Relaxed surfaces of SrSi6 (Cmcm)

Miller indices refer to the conventional cell with roughly a = 4.4 Å, b = 10.2 Å, c = 11.8 Å. A slab's termination, or an adsorbate's site, needn't be the most stable one. Unless it was free, the lattice is the bulk crystal's, which may come from another functional.

A (110) slab (36 Si and 6 Sr atoms), relaxed in r2SCAN:
42
Lattice="5.6022 0 0 0 11.755 0 0 0 27.2209" pbc="T T F"
Si 5.018 1.83 8.215
Si 5.018 4.048 8.215
Si 1.215 0.377 8.491
Si 1.215 5.5 8.491
Sr 0.955 8.816 8.471
Si 3.283 0.958 9.484
Si 3.283 4.92 9.484
Si 3.896 7.193 9.612
Si 3.896 10.44 9.612
Si 0.357 6.385 10.535
Si 0.357 11.247 10.535
Sr 0.806 2.939 10.771
Si 2.267 7.614 11.32
Si 2.267 10.019 11.32
Si 3.44 1.733 11.837
Si 3.44 4.144 11.837
Sr 5.009 8.816 12.473
Si 5.3 0.469 12.609
Si 5.3 5.409 12.609
Si 1.815 1.156 13.543
Si 1.815 4.721 13.543
Si 2.255 7.034 13.678
Si 2.255 10.599 13.678
Si 4.372 6.346 14.612
Si 4.372 11.286 14.612
Sr 4.663 2.939 14.748
Si 0.629 7.611 15.384
Si 0.629 10.022 15.384
Si 1.802 1.736 15.901
Si 1.802 4.141 15.901
Sr 3.263 8.816 16.45
Si 3.712 0.508 16.686
Si 3.712 5.37 16.686
Si 0.173 1.315 17.609
Si 0.173 4.562 17.609
Si 0.786 6.835 17.737
Si 0.786 10.797 17.737
Sr 3.115 2.939 18.749
Si 2.855 6.255 18.73
Si 2.855 11.378 18.73
Si 4.654 7.707 19.006
Si 4.654 9.925 19.006

A (110) slab (36 Si and 6 Sr atoms), relaxed in r2SCAN:
42
Lattice="5.6022 0 0 0 11.755 0 0 0 27.5117" pbc="T T F"
Si 0.313 7.685 8.187
Si 0.313 9.947 8.187
Si 2.111 6.247 8.602
Si 2.111 11.386 8.602
Sr 2.422 2.939 8.745
Si 3.899 7.612 9.371
Si 3.899 10.021 9.371
Si 5.086 1.743 9.958
Si 5.086 4.135 9.958
Si 1.357 0.497 10.678
Si 1.357 5.381 10.678
Sr 1.286 8.816 10.85
Si 3.505 1.131 11.63
Si 3.505 4.746 11.63
Si 4.026 7.042 11.788
Si 4.026 10.591 11.788
Sr 0.717 2.939 12.742
Si 0.542 6.34 12.724
Si 0.542 11.293 12.724
Si 2.404 7.607 13.544
Si 2.404 10.026 13.544
Si 3.449 1.729 13.968
Si 3.449 4.148 13.968
Si 5.311 0.462 14.787
Si 5.311 5.415 14.787
Sr 5.136 8.816 14.77
Si 1.827 1.164 15.724
Si 1.827 4.713 15.724
Si 2.348 7.009 15.882
Si 2.348 10.624 15.882
Sr 4.567 2.939 16.662
Si 4.497 6.374 16.834
Si 4.497 11.258 16.834
Si 0.768 7.62 17.554
Si 0.768 10.012 17.554
Si 1.954 1.734 18.141
Si 1.954 4.143 18.141
Sr 3.431 8.816 18.767
Si 3.742 0.369 18.909
Si 3.742 5.508 18.909
Si 5.54 1.808 19.325
Si 5.54 4.07 19.325

A (100) slab (60 Si and 10 Sr atoms), relaxed in r2SCAN:
70
Lattice="10.2739 0 0 0 11.755 0 0 0 24.3411" pbc="T T F"
Sr 2.496 2.939 7.481
Sr 7.778 8.816 7.481
Si 10.013 1.167 7.737
Si 10.013 4.711 7.737
Si 0.261 7.044 7.737
Si 0.261 10.588 7.737
Si 7.737 0.445 7.791
Si 7.737 5.433 7.791
Si 2.537 6.322 7.791
Si 2.537 11.31 7.791
Si 5.854 1.815 8.125
Si 5.854 4.063 8.125
Si 4.42 7.692 8.125
Si 4.42 9.94 8.125
Si 0.581 1.739 9.949
Si 0.581 4.139 9.949
Si 9.693 7.616 9.949
Si 9.693 10.017 9.949
Si 2.551 0.473 9.964
Sr 8.068 2.939 10.005
Si 2.551 5.405 9.964
Si 7.723 6.351 9.964
Sr 2.206 8.816 10.005
Si 7.723 11.282 9.964
Si 4.808 1.132 10.089
Si 4.808 4.746 10.089
Si 5.466 7.009 10.089
Si 5.466 10.623 10.089
Si 7.817 0.49 12.171
Si 10.095 1.175 12.171
Si 5.802 1.767 12.171
Sr 2.729 2.939 12.171
Si 5.802 4.11 12.171
Si 10.095 4.703 12.171
Si 7.817 5.387 12.171
Si 2.457 6.368 12.171
Si 0.179 7.052 12.171
Si 4.472 7.645 12.171
Sr 7.545 8.816 12.171
Si 4.472 9.988 12.171
Si 0.179 10.58 12.171
Si 2.457 11.265 12.171
Si 4.808 1.132 14.252
Sr 8.068 2.939 14.337
Si 4.808 4.746 14.252
Si 5.466 7.009 14.252
Sr 2.206 8.816 14.337
Si 5.466 10.623 14.252
Si 2.551 0.473 14.377
Si 0.581 1.739 14.392
Si 0.581 4.139 14.392
Si 2.551 5.405 14.377
Si 7.723 6.351 14.377
Si 9.693 7.616 14.392
Si 9.693 10.017 14.392
Si 7.723 11.282 14.377
Si 5.854 1.815 16.217
Si 5.854 4.063 16.217
Si 4.42 7.692 16.217
Si 4.42 9.94 16.217
Si 7.737 0.445 16.55
Si 10.013 1.167 16.604
Si 10.013 4.711 16.604
Si 7.737 5.433 16.55
Si 2.537 6.322 16.55
Si 0.261 7.044 16.604
Si 0.261 10.588 16.604
Si 2.537 11.31 16.55
Sr 2.496 2.939 16.86
Sr 7.778 8.816 16.86

A (001) slab (24 Si and 4 Sr atoms), relaxed in r2SCAN:
28
Lattice="5.6022 0 0 2.0347 8.1985 0 0 0 27.155" pbc="T T F"
Sr 1.26 3.037 7.795
Si 4.104 1.801 8.61
Si 2.351 5.88 8.588
Si 0.221 0.061 9.444
Si 4.046 4.219 9.519
Si 2.357 1.002 10.035
Si 6.193 5.155 10.052
Si 1.496 3.085 11.085
Si 5.306 7.18 11.055
Si 3.582 3.984 11.833
Si 7.395 8.096 11.788
Si 5.265 2.285 12.381
Si 3.481 6.387 12.373
Sr 2.588 1.116 13.584
Sr 6.407 5.215 13.571
Si 5.264 2.288 14.782
Si 3.481 6.384 14.774
Si 7.401 8.083 15.322
Si 3.576 3.996 15.367
Si 1.487 3.081 16.1
Si 5.315 7.184 16.07
Si 2.375 1.056 17.103
Si 6.175 5.102 17.12
Si 0.227 0.12 17.636
Si 4.04 4.16 17.711
Si 2.32 5.9 18.545
Si 4.134 1.781 18.567
Sr 5.079 7.136 19.36

A (111) slab (36 Si and 6 Sr atoms), relaxed in r2SCAN:
42
Lattice="5.6022 0 0 1.7837 12.4493 0 0 0 26.8318" pbc="T T F"
Sr 2.269 2.355 7.923
Si 5.643 7.147 8.343
Si 4.981 0.726 8.412
Si 2.958 11.597 8.608
Si 1.911 5.635 8.813
Si 4.972 2.978 9.371
Si 5.773 9.444 9.388
Si 5.137 11.817 9.551
Si 3.883 6.511 9.867
Si 2.2 10.161 10.345
Si 1.241 4.026 10.45
Si 3.981 8.711 10.777
Si 3.404 3.13 11.129
Sr 0.681 0.861 11.448
Sr 1.14 7.29 11.489
Si 3.967 5.257 11.975
Si 5.195 11.874 12.167
Si 7.073 10.488 12.599
Si 6.08 4.379 12.685
Si 3.466 1.686 13.024
Si 4.046 8.622 13.162
Si 3.591 10.877 13.67
Si 2.387 5.364 13.807
Si 5.375 2.671 14.147
Si 6.166 9.011 14.233
Si 2.442 7.625 14.664
Si 1.886 1.793 14.857
Sr 6.497 12.21 15.343
Sr 5.172 6.189 15.383
Si 2.45 3.92 15.703
Si 3.655 10.789 16.055
Si 4.612 3.024 16.381
Si 5.437 9.338 16.487
Si 1.97 0.539 16.965
Si 2.5 7.682 17.281
Si 1.864 10.055 17.444
Si 0.881 4.072 17.461
Si 3.942 1.416 18.019
Si 4.679 7.902 18.224
Si 6.474 6.324 18.42
Si 1.994 12.352 18.489
Sr 3.584 4.695 18.909
